Relaxed structures from a DFT study of the etch step (*Si)2SiBr2 + F(g) → (*Si)SiBr2F + *Si• (F• breaking the Si-Si back bond; once the site has reacted with 1 Br2) on Si(100)-(2×1), with one Br on each dimer atom

They can include metastable forms and reference structures, such as a clean host or a free molecule. Learned potentials proposed many of the starting structures, and made any amorphous part.

A slab (Br10FH16Si56, net moment 1 μB), relaxed in r2SCAN+rVV10 with the first 32 atoms held:
83
Lattice="10.8715 0 0 0 10.8715 0 0 0 25" pbc="T T F"
H 0.806 0.806 6.004
H 6.24 0.804 6
H 1.912 1.912 6.004
H 7.349 1.914 6
H 3.524 3.524 6.004
H 8.958 3.522 6
H 4.63 4.63 6.004
H 10.067 4.632 6
H 0.804 6.24 6
H 6.242 6.242 6.004
H 1.914 7.349 6
H 7.348 7.348 6.004
H 3.522 8.958 6
H 8.959 8.959 6.004
H 4.632 10.067 6
H 10.066 10.066 6.004
Si 0 0 6.927
Si 5.436 0 6.927
Si 2.718 2.718 6.927
Si 8.154 2.718 6.927
Si 0 5.436 6.927
Si 5.436 5.436 6.927
Si 2.718 8.154 6.927
Si 8.154 8.154 6.927
Si 4.077 1.359 8.286
Si 9.513 1.359 8.286
Si 1.359 4.077 8.286
Si 6.795 4.077 8.286
Si 4.077 6.795 8.286
Si 9.513 6.795 8.286
Si 1.359 9.513 8.286
Si 6.795 9.513 8.286
Si 2.741 0.002 9.628
Si 8.12 0.023 9.65
Si 5.446 2.697 9.635
Si 10.862 2.733 9.641
Si 8.171 5.425 9.634
Si 0.019 8.121 9.624
Si 2.7 5.461 9.656
Si 5.423 8.153 9.671
Si 1.377 1.369 10.941
Si 4.089 4.075 10.936
Si 9.491 9.468 10.895
Si 9.52 4.09 11.038
Si 6.788 6.741 10.984
Si 6.75 1.36 11.079
Si 1.358 6.817 11.077
Si 4.084 9.558 11.051
Si 0.022 10.795 12.176
Si 2.725 2.762 12.284
Si 5.471 5.319 12.34
Si 8.124 8.162 12.275
Si 8.158 2.724 12.403
Si 2.716 8.227 12.426
Si 5.386 0.031 12.528
Si 10.825 5.481 12.454
Si 9.526 1.203 13.532
Si 4.266 6.899 13.532
Si 1.3 3.994 13.67
Si 3.903 1.461 13.83
Si 9.406 6.852 13.751
Si 6.857 9.488 13.782
Si 1.27 9.571 13.756
Si 6.812 3.999 13.862
Si 0.286 2.22 14.772
Si 5.949 7.659 14.934
Si 8.72 10.382 14.92
Si 2.039 0.55 15.01
Si 7.63 5.934 15.005
Si 10.335 8.639 14.958
F 4.053 4.582 15.146
Si 5.488 2.51 15.244
Si 2.495 4.785 15.525
Br 5.697 0.388 16.056
Br 2.352 6.897 16.08
Br 9.947 3.287 16.334
Br 8.747 0.177 17.058
Br 5.427 8.12 17.063
Br 10.551 8.252 17.148
Br 2.35 10.84 17.138
Br 8.104 5.826 17.181
Br 5.666 3.415 17.283
Br 2.251 3.684 17.414

A slab (Br10FH16Si56, net moment 1 μB), relaxed in r2SCAN+rVV10 with the first 32 atoms held:
83
Lattice="10.8715 0 0 0 10.8715 0 0 0 25" pbc="T T F"
H 0.806 0.806 6.004
H 6.24 0.804 6
H 1.912 1.912 6.004
H 7.349 1.914 6
H 3.524 3.524 6.004
H 8.958 3.522 6
H 4.63 4.63 6.004
H 10.067 4.632 6
H 0.804 6.24 6
H 6.242 6.242 6.004
H 1.914 7.349 6
H 7.348 7.348 6.004
H 3.522 8.958 6
H 8.959 8.959 6.004
H 4.632 10.067 6
H 10.066 10.066 6.004
Si 0 0 6.927
Si 5.436 0 6.927
Si 2.718 2.718 6.927
Si 8.154 2.718 6.927
Si 0 5.436 6.927
Si 5.436 5.436 6.927
Si 2.718 8.154 6.927
Si 8.154 8.154 6.927
Si 4.077 1.359 8.286
Si 9.513 1.359 8.286
Si 1.359 4.077 8.286
Si 6.795 4.077 8.286
Si 4.077 6.795 8.286
Si 9.513 6.795 8.286
Si 1.359 9.513 8.286
Si 6.795 9.513 8.286
Si 8.126 0.026 9.637
Si 5.462 2.699 9.648
Si 10.855 2.739 9.634
Si 2.711 5.456 9.638
Si 0.02 8.137 9.633
Si 2.744 10.847 9.633
Si 8.147 5.425 9.653
Si 5.431 8.146 9.659
Si 1.371 1.362 10.912
Si 4.095 4.103 10.949
Si 9.504 9.514 10.908
Si 9.498 4.081 11.04
Si 1.371 6.798 11.047
Si 6.777 6.774 11.025
Si 4.099 9.512 11.048
Si 6.774 1.342 11.081
Si 10.864 0.01 12.211
Si 2.763 2.703 12.225
Si 8.172 8.176 12.276
Si 8.15 2.721 12.433
Si 5.467 5.341 12.383
Si 10.852 5.459 12.405
Si 2.718 8.179 12.419
Si 5.419 10.845 12.488
Si 1.351 3.963 13.582
Si 9.548 1.287 13.67
Si 9.505 6.884 13.719
Si 1.299 9.617 13.688
Si 4.022 1.431 13.751
Si 6.868 9.447 13.784
Si 6.789 4.031 13.87
Si 3.855 7.184 14.268
Si 2.157 0.557 14.929
Si 0.44 2.226 14.871
Si 10.416 8.703 14.942
Si 8.706 10.37 14.939
Si 2.679 5.249 14.965
Si 7.787 5.898 14.955
Si 6.076 7.571 15.009
Si 5.571 2.472 15.261
F 3.2 8.241 15.351
Br 5.493 0.267 16.054
Br 3.885 3.845 16.385
Br 1.413 5.919 16.619
Br 10.737 2.809 16.93
Br 8.608 5.844 17.019
Br 8.525 0.001 17.092
Br 2.391 0.223 17.118
Br 6.867 3.019 17.117
Br 10.86 8.609 17.121
Br 5.687 7.903 17.191
